Relaxed structures: Pm-3m Ti3AlN(110) on R-3m RbYS2(10-14)

3 cells of Ti3AlN(110) on 2 of RbYS2(10-14), with [001] along [1-210]; the film is strained by +2.5% and −1.5% in the plane and −0.1% along its normal. The learned potential PET-MAD placed the film on the substrate, for up to three pairs of terminations. DFT then relaxed up to 6 Å on each side of the interface, with the rest of the substrate held and the rest of the film rigid, and the same atoms of each slab alone.

The interface (12 Al, 12 N, 14 Rb, 28 S, 36 Ti and 14 Y atoms), relaxed in r2SCAN+rVV10:
116
Lattice="4.0475 0 0 0 17.8725 0 0 0 44.8" pbc="T T F"
Rb 0.006 6.787 7.031
Rb 0.006 15.723 7.031
S 2.026 0.532 7.072
S 2.026 9.468 7.072
Y 4.047 2.256 7.506
S 2.025 4.167 7.496
Y 4.047 11.192 7.506
S 2.025 13.103 7.496
S 0.001 2.355 10.145
S 0.001 11.291 10.145
Rb 2.026 8.656 10.247
Rb 2.026 17.593 10.247
Y 2.023 4.265 10.254
Y 2.023 13.201 10.254
S 0 6.103 10.468
S 0 15.039 10.468
S 2.024 4.202 13.035
S 2.024 13.138 13.035
Rb 0 1.603 13.259
Y 0 6.071 13.259
Rb 0 10.54 13.259
Y 0 15.008 13.259
S 2.024 7.941 13.483
S 2.024 16.877 13.483
S 0 6.035 16.023
S 0 14.971 16.023
Rb 2.024 3.437 16.247
Y 2.024 7.905 16.247
Rb 2.024 12.373 16.247
Y 2.024 16.841 16.247
S 0 0.838 16.47
S 0 9.774 16.47
S 2.024 7.868 19.011
S 2.024 16.805 19.011
Y 0 0.802 19.234
Rb 0 5.27 19.234
Y 0 9.738 19.234
Rb 0 14.206 19.234
S 2.024 2.671 19.458
S 2.024 11.607 19.458
S 4.047 0.773 21.944
S 4.047 9.706 21.957
Y 2.023 2.646 22.223
Y 2.023 11.591 22.213
Rb 2.023 7.066 22.27
Rb 2.023 16.004 22.253
S 4.046 13.431 22.544
S 4.046 4.488 22.573
Rb 4.044 17.749 24.9
S 2.021 2.391 24.986
Rb 4.045 8.844 24.954
S 2.021 11.366 24.969
Y 4.045 4.314 25.398
Y 4.045 13.271 25.382
S 2.021 15.294 25.643
S 2.021 6.329 25.676
Ti 2.02 2.197 27.42
Ti 2.021 11.224 27.386
Ti 2.021 7.998 27.666
Ti 2.02 16.912 27.694
Ti 2.021 5.05 27.79
Ti 2.02 14.089 27.8
Al 4.044 3.607 28.822
Al 4.044 9.561 28.802
N 2.019 0.676 28.856
Ti 4.043 0.641 28.985
N 2.017 6.611 29.022
N 2.019 12.509 28.994
Ti 4.043 12.52 28.981
Al 4.044 15.534 29.047
Ti 4.041 6.572 29.18
Ti 2.02 2.195 30.305
Ti 2.02 10.976 30.339
Ti 2.02 17.065 30.441
Ti 2.019 5.153 30.518
Ti 2.019 8.056 30.504
Ti 2.02 13.982 30.51
Al 4.043 0.659 31.823
N 2.02 3.589 31.855
Ti 4.044 3.629 31.894
Al 4.043 6.601 31.91
N 2.02 9.589 31.873
Ti 4.044 9.556 31.864
Al 4.043 12.523 31.857
N 2.021 15.543 31.876
Ti 4.045 15.537 31.932
Ti 2.021 2.123 33.32
Ti 2.02 5.106 33.322
Ti 2.021 8.081 33.32
Ti 2.02 11.063 33.322
Ti 2.021 14.038 33.32
Ti 2.02 17.021 33.322
Ti 4.037 0.631 34.724
Ti 4.037 6.589 34.724
Ti 4.037 12.546 34.724
N 2.015 0.638 34.774
Al 4.041 3.615 34.775
N 2.015 6.595 34.774
Al 4.041 9.572 34.775
N 2.015 12.553 34.774
Al 4.041 15.53 34.775
Ti 2.015 2.067 36.296
Ti 2.016 5.16 36.289
Ti 2.015 8.024 36.296
Ti 2.016 11.118 36.289
Ti 2.015 13.982 36.296
Ti 2.016 17.075 36.289
Al 4.04 0.637 37.547
N 2.021 3.615 37.545
Al 4.04 6.594 37.547
N 2.021 9.573 37.545
Al 4.04 12.552 37.547
N 2.021 15.53 37.545
Ti 4.039 3.612 37.755
Ti 4.039 9.57 37.755
Ti 4.039 15.527 37.755

The strained slab of Pm-3m Ti3AlN(110) alone (12 Al, 12 N and 36 Ti atoms), relaxed in r2SCAN+rVV10:
60
Lattice="4.0475 0 0 0 17.8725 0 0 0 24" pbc="T T F"
Ti 2.02 2.157 7.018
Ti 2.02 5.074 7.022
Ti 2.02 8.127 7.026
Ti 2.02 11.042 7.01
Ti 2.02 14.065 7.009
Ti 2.02 16.98 7.026
Al 4.044 3.616 8.242
Al 4.044 9.578 8.242
Al 4.044 15.528 8.242
N 2.02 0.636 8.258
N 2.021 6.597 8.257
N 2.021 12.553 8.264
Ti 4.044 0.636 8.426
Ti 4.044 6.599 8.427
Ti 4.044 12.555 8.424
Ti 2.021 2.122 9.753
Ti 2.021 5.112 9.754
Ti 2.021 8.075 9.759
Ti 2.021 11.065 9.75
Ti 2.021 14.04 9.75
Ti 2.021 17.03 9.759
Al 4.044 0.638 11.186
N 2.021 3.616 11.189
Ti 4.045 3.615 11.227
Al 4.044 6.594 11.186
N 2.021 9.573 11.19
Ti 4.045 9.573 11.226
Al 4.044 12.552 11.185
N 2.021 15.531 11.19
Ti 4.045 15.53 11.226
Ti 2.022 2.123 12.641
Ti 2.021 5.106 12.643
Ti 2.022 8.081 12.641
Ti 2.021 11.063 12.643
Ti 2.022 14.038 12.641
Ti 2.021 17.021 12.643
Ti 4.039 0.632 14.045
Ti 4.039 6.589 14.045
Ti 4.039 12.547 14.045
N 2.016 0.638 14.095
Al 4.043 3.615 14.096
N 2.016 6.596 14.095
Al 4.043 9.572 14.096
N 2.016 12.553 14.095
Al 4.043 15.53 14.096
Ti 2.017 2.067 15.617
Ti 2.017 5.16 15.61
Ti 2.017 8.025 15.617
Ti 2.017 11.118 15.61
Ti 2.017 13.982 15.617
Ti 2.017 17.075 15.61
Al 4.041 0.637 16.867
N 2.022 3.616 16.866
Al 4.041 6.595 16.867
N 2.022 9.573 16.866
Al 4.041 12.552 16.867
N 2.022 15.531 16.866
Ti 4.04 3.613 17.076
Ti 4.04 9.57 17.076
Ti 4.04 15.528 17.076

The interface (12 Al, 12 N, 14 Rb, 28 S, 36 Ti and 14 Y atoms), relaxed in r2SCAN+rVV10:
116
Lattice="4.0475 0 0 0 17.8725 0 0 0 44.8" pbc="T T F"
S 2.026 0.532 7.135
Rb 0.006 6.787 7.094
S 2.026 9.468 7.135
Rb 0.006 15.723 7.094
Y 4.047 2.256 7.57
S 2.025 4.167 7.559
Y 4.047 11.192 7.57
S 2.025 13.103 7.559
S 0.001 2.355 10.209
S 0.001 11.291 10.209
Y 2.023 4.265 10.318
Rb 2.026 8.656 10.31
Y 2.023 13.201 10.318
Rb 2.026 17.593 10.31
S 0 6.103 10.531
S 0 15.039 10.531
S 2.024 4.202 13.099
S 2.024 13.138 13.099
Rb 0 1.603 13.323
Y 0 6.071 13.323
Rb 0 10.54 13.323
Y 0 15.008 13.323
S 2.024 7.941 13.546
S 2.024 16.877 13.546
S 0 6.035 16.087
S 0 14.971 16.087
Rb 2.024 3.437 16.31
Y 2.024 7.905 16.31
Rb 2.024 12.373 16.31
Y 2.024 16.841 16.31
S 0 0.838 16.534
S 0 9.774 16.534
S 2.024 7.868 19.074
S 2.024 16.805 19.074
Y 0 0.802 19.298
Rb 0 5.27 19.298
Y 0 9.738 19.298
Rb 0 14.206 19.298
S 2.024 2.671 19.522
S 2.024 11.607 19.522
S 0.001 0.769 22.042
S 0.001 9.671 21.997
Rb 2.025 15.976 22.205
Y 2.025 2.651 22.288
Rb 2.025 7.042 22.318
Y 2.025 11.564 22.268
S 0.001 13.353 22.57
S 0.001 4.482 22.692
S 2.026 2.481 25.041
Rb 0.003 8.897 24.982
S 2.026 11.324 25.097
S 2.026 15.04 25.208
Rb 0.002 17.722 25.157
Y 0.002 13.243 25.473
Y 0.002 4.289 25.6
S 2.026 6.394 25.678
Ti 2.026 2.392 27.47
Ti 2.026 14.637 27.546
Al 2.026 11.412 27.591
N 0.003 14.412 27.65
N 0.003 2.465 27.682
Ti 2.027 8.134 27.669
Al 2.026 5.32 27.815
N 0.003 8.341 27.755
Al 2.026 17.399 27.912
Ti 0.003 9.943 28.948
Ti 0.003 12.864 28.985
Ti 0.003 0.939 29.068
Ti 0.002 3.947 29.051
Ti 0.003 15.914 29.083
Ti 0.003 6.885 29.214
Al 2.026 2.424 30.544
N 0.001 11.377 30.485
Ti 2.025 11.38 30.507
Al 2.026 14.343 30.533
N 0.002 5.347 30.581
Ti 2.026 5.427 30.612
Al 2.026 8.393 30.558
N 0.002 17.342 30.583
Ti 2.026 17.32 30.635
Ti 0.003 0.933 32.036
Ti 0.002 3.878 31.997
Ti 0.002 9.863 31.956
Ti 0.003 12.849 31.975
Ti 0.003 15.833 32.041
Ti 0.002 6.833 32.083
Ti 2.024 2.419 33.45
Al 2.026 5.4 33.45
Ti 2.024 8.377 33.45
Al 2.026 11.357 33.45
Ti 2.024 14.334 33.45
Al 2.026 17.315 33.45
N 0 2.422 33.461
N 0 8.379 33.461
N 0 14.337 33.461
Ti 0.003 0.938 34.902
Ti 0.001 3.911 34.9
Ti 0.003 6.896 34.902
Ti 0.001 9.868 34.9
Ti 0.003 12.853 34.902
Ti 0.001 15.826 34.9
Ti 2.02 5.399 36.337
N 4.042 5.406 36.31
Ti 2.02 11.357 36.337
N 4.042 11.363 36.31
Ti 2.02 17.314 36.337
N 4.042 17.321 36.31
Al 2.023 2.422 36.432
Al 2.023 8.38 36.432
Al 2.023 14.337 36.432
Ti 4.047 0.872 37.734
Ti 0.002 3.973 37.723
Ti 4.047 6.83 37.734
Ti 0.002 9.93 37.723
Ti 4.047 12.787 37.734
Ti 0.002 15.888 37.723

The strained slab of Pm-3m Ti3AlN(110) alone (12 Al, 12 N and 36 Ti atoms), relaxed in r2SCAN+rVV10:
60
Lattice="4.0475 0 0 0 17.8725 0 0 0 24" pbc="T T F"
Ti 2.026 2.428 6.893
Ti 2.026 8.385 6.893
Ti 2.026 14.343 6.893
N 0.002 2.429 7.062
Al 2.026 5.408 7.132
N 0.002 8.386 7.062
Al 2.026 11.366 7.132
N 0.002 14.344 7.062
Al 2.026 17.323 7.132
Ti 0.002 0.895 8.378
Ti 0.002 3.963 8.376
Ti 0.002 6.853 8.378
Ti 0.002 9.92 8.376
Ti 0.002 12.81 8.378
Ti 0.002 15.878 8.376
Al 2.026 2.428 9.85
Al 2.026 8.385 9.85
Al 2.026 14.343 9.85
N 0.002 5.407 9.891
Ti 2.026 5.406 9.941
N 0.002 11.364 9.891
Ti 2.026 11.364 9.941
N 0.002 17.322 9.891
Ti 2.026 17.321 9.941
Ti 0.003 0.927 11.369
Ti 0.003 3.924 11.364
Ti 0.003 6.884 11.369
Ti 0.002 9.882 11.364
Ti 0.003 12.842 11.369
Ti 0.002 15.839 11.364
N 0.001 2.43 12.801
Ti 2.024 2.428 12.79
Al 2.027 5.409 12.79
N 0.001 8.388 12.801
Ti 2.024 8.385 12.79
Al 2.027 11.366 12.79
N 0.001 14.345 12.801
Ti 2.024 14.343 12.79
Al 2.027 17.324 12.79
Ti 0.004 0.947 14.242
Ti 0.002 3.919 14.24
Ti 0.004 6.904 14.242
Ti 0.002 9.877 14.24
Ti 0.004 12.862 14.242
Ti 0.002 15.834 14.24
Ti 2.02 5.408 15.677
N 4.042 5.414 15.651
Ti 2.02 11.366 15.677
N 4.042 11.372 15.651
Ti 2.02 17.323 15.677
N 4.042 17.329 15.651
Al 2.023 2.431 15.772
Al 2.023 8.388 15.772
Al 2.023 14.346 15.772
Ti 4.047 0.881 17.074
Ti 0.002 3.982 17.063
Ti 4.047 6.838 17.074
Ti 0.002 9.939 17.063
Ti 4.047 12.796 17.074
Ti 0.002 15.896 17.063

The interface (12 Al, 12 N, 14 Rb, 28 S, 36 Ti and 14 Y atoms), relaxed in r2SCAN+rVV10:
116
Lattice="4.0475 0 0 0 17.8725 0 0 0 44.8" pbc="T T F"
Rb 0.006 6.787 6.711
Rb 0.006 15.723 6.711
S 2.026 0.532 6.753
S 2.026 9.468 6.753
Y 4.047 2.256 7.187
S 2.025 4.167 7.177
Y 4.047 11.192 7.187
S 2.025 13.103 7.177
S 0.001 2.355 9.826
S 0.001 11.291 9.826
Y 2.023 4.265 9.935
Rb 2.026 8.656 9.928
Y 2.023 13.201 9.935
Rb 2.026 17.593 9.928
S 0 6.103 10.149
S 0 15.039 10.149
S 2.024 4.202 12.716
S 2.024 13.138 12.716
Rb 0 1.603 12.94
Y 0 6.071 12.94
Rb 0 10.54 12.94
Y 0 15.008 12.94
S 2.024 7.941 13.164
S 2.024 16.877 13.164
S 0 6.035 15.704
S 0 14.971 15.704
Rb 2.024 3.437 15.928
Y 2.024 7.905 15.928
Rb 2.024 12.373 15.928
Y 2.024 16.841 15.928
S 0 0.838 16.151
S 0 9.774 16.151
S 2.024 7.868 18.691
S 2.024 16.805 18.691
Y 0 0.802 18.915
Rb 0 5.27 18.915
Y 0 9.738 18.915
Rb 0 14.206 18.915
S 2.024 2.671 19.139
S 2.024 11.607 19.139
S 4.046 0.759 21.67
S 4.045 9.704 21.706
Y 2.022 2.64 21.918
Rb 2.022 7.067 21.898
Y 2.021 11.56 21.879
S 4.045 13.435 21.942
Rb 2.022 16.058 21.852
S 4.045 4.459 22.242
Y 4.043 13.533 24.599
S 2.019 2.508 24.725
S 2.019 11.713 24.738
Rb 4.042 17.692 24.786
S 2.019 6.325 24.977
Rb 4.043 9.223 24.975
Y 4.043 4.432 25.094
S 2.019 15.191 25.073
Ti 2.018 1.751 27.064
Ti 2.018 13.345 27.087
Ti 2.018 7.132 27.243
N 2.017 8.871 28.175
N 2.018 14.911 28.267
Ti 4.041 14.92 28.299
Al 4.041 0.229 28.369
N 2.018 3.094 28.396
Ti 4.041 3.164 28.384
Ti 4.041 8.878 28.438
Al 4.041 12.021 28.376
Al 4.041 6.024 28.488
Ti 2.018 10.472 29.562
Ti 2.018 16.473 29.563
Ti 2.018 4.589 29.708
Ti 2.017 1.575 29.914
Ti 2.017 7.518 29.927
Ti 2.017 13.451 29.873
Al 4.041 2.945 31.238
Al 4.041 8.91 31.215
N 2.017 11.801 31.192
Ti 4.041 11.827 31.23
Al 4.041 14.851 31.193
N 2.017 17.771 31.199
Ti 4.042 17.796 31.228
N 2.017 5.897 31.254
Ti 4.041 5.888 31.294
Ti 2.017 1.362 32.69
Ti 2.019 4.341 32.682
Ti 2.017 7.32 32.69
Ti 2.019 10.299 32.682
Ti 2.017 13.277 32.69
Ti 2.019 16.256 32.682
N 2.013 2.868 34.135
Ti 4.036 2.893 34.098
Al 4.039 5.909 34.131
N 2.013 8.826 34.135
Ti 4.036 8.85 34.098
Al 4.039 11.867 34.131
N 2.013 14.783 34.135
Ti 4.036 14.808 34.098
Al 4.039 17.824 34.131
Ti 2.016 4.491 35.472
Ti 2.016 10.448 35.472
Ti 2.016 16.406 35.472
Ti 2.016 1.54 35.743
Ti 2.016 7.497 35.743
Ti 2.016 13.455 35.743
Al 4.04 3.051 36.909
Al 4.04 9.009 36.909
Al 4.04 14.966 36.909
Ti 4.037 0.026 36.987
Ti 4.037 5.984 36.987
Ti 4.037 11.941 36.987
N 2.013 5.946 37.096
N 2.013 11.904 37.096
N 2.013 17.861 37.096
Ti 2.017 4.34 38.12
Ti 2.017 10.298 38.12
Ti 2.017 16.256 38.12

The strained slab of Pm-3m Ti3AlN(110) alone (12 Al, 12 N and 36 Ti atoms), relaxed in r2SCAN+rVV10:
60
Lattice="4.0475 0 0 0 17.8725 0 0 0 24" pbc="T T F"
Ti 2.021 1.452 6.533
Ti 2.021 7.41 6.533
Ti 2.021 13.368 6.533
N 2.021 3.049 7.555
N 2.021 9.007 7.555
N 2.021 14.964 7.555
Al 4.045 0.161 7.743
Ti 4.045 3.074 7.695
Al 4.045 6.118 7.743
Ti 4.045 9.03 7.695
Al 4.045 12.076 7.743
Ti 4.045 14.988 7.695
Ti 2.022 4.582 8.916
Ti 2.022 10.54 8.916
Ti 2.022 16.497 8.916
Ti 2.021 1.594 9.21
Ti 2.021 7.551 9.21
Ti 2.021 13.509 9.21
Al 4.045 2.977 10.519
N 2.021 5.895 10.524
Al 4.045 8.934 10.519
N 2.021 11.852 10.524
Al 4.045 14.892 10.519
N 2.021 17.81 10.524
Ti 4.045 5.906 10.568
Ti 4.045 11.863 10.568
Ti 4.045 17.82 10.568
Ti 2.021 1.389 12.004
Ti 2.024 4.368 11.996
Ti 2.021 7.346 12.004
Ti 2.024 10.325 11.996
Ti 2.021 13.304 12.004
Ti 2.024 16.283 11.996
N 2.017 2.895 13.449
Ti 4.04 2.919 13.412
Al 4.044 5.936 13.445
N 2.017 8.852 13.449
Ti 4.04 8.877 13.412
Al 4.044 11.893 13.445
N 2.017 14.81 13.449
Ti 4.04 14.834 13.412
Al 4.044 17.851 13.445
Ti 2.02 4.518 14.785
Ti 2.02 10.475 14.785
Ti 2.02 16.433 14.785
Ti 2.02 1.566 15.057
Ti 2.02 7.524 15.057
Ti 2.02 13.481 15.057
Al 4.045 3.078 16.222
Al 4.045 9.035 16.222
Al 4.045 14.993 16.222
Ti 4.041 0.053 16.301
Ti 4.041 6.01 16.301
Ti 4.041 11.968 16.301
N 2.017 0.015 16.41
N 2.017 5.973 16.41
N 2.017 11.93 16.41
Ti 2.021 4.367 17.434
Ti 2.021 10.325 17.434
Ti 2.021 16.282 17.434
